Relaxed surfaces of RbAl3Sb2Te2 (I-4m2)

Miller indices refer to the conventional cell with roughly a = 4.3 Å, c = 27.5 Å. A slab's termination, or an adsorbate's site, needn't be the most stable one. Unless it was free, the lattice is the bulk crystal's, which may come from another functional.

A (001) slab (12 Al, 4 Rb, 8 Sb and 8 Te atoms), relaxed in r2SCAN+rVV10 with the first 18 atoms held:
32
Lattice="6.0975 0 0 0 6.0975 0 0 0 43.3725" pbc="T T F"
Al 3.049 0 14.818
Al 0 3.049 14.818
Sb 4.573 1.524 16.369
Sb 1.524 4.573 16.369
Al 0 0 17.91
Al 3.049 3.049 17.91
Te 1.524 1.524 19.475
Te 4.573 4.573 19.475
Rb 4.573 1.524 21.686
Rb 1.524 4.573 21.686
Te 1.524 1.524 23.898
Te 4.573 4.573 23.898
Al 3.049 0 25.463
Al 0 3.049 25.463
Sb 4.573 1.524 27.003
Sb 1.524 4.573 27.003
Al 0 0 28.554
Al 3.049 3.049 28.554
Rb 1.524 1.524 8.442
Te 4.573 1.524 10.161
Te 1.524 4.573 10.161
Al 3.071 3.071 11.72
Al 6.075 6.075 11.72
Sb 1.524 1.524 13.245
Sb 4.573 4.573 13.284
Sb 1.524 1.524 30.088
Sb 4.573 4.573 30.128
Al 3.026 0.023 31.653
Al 0.023 3.026 31.653
Te 4.573 1.524 33.211
Te 1.524 4.573 33.211
Rb 4.573 4.573 34.93
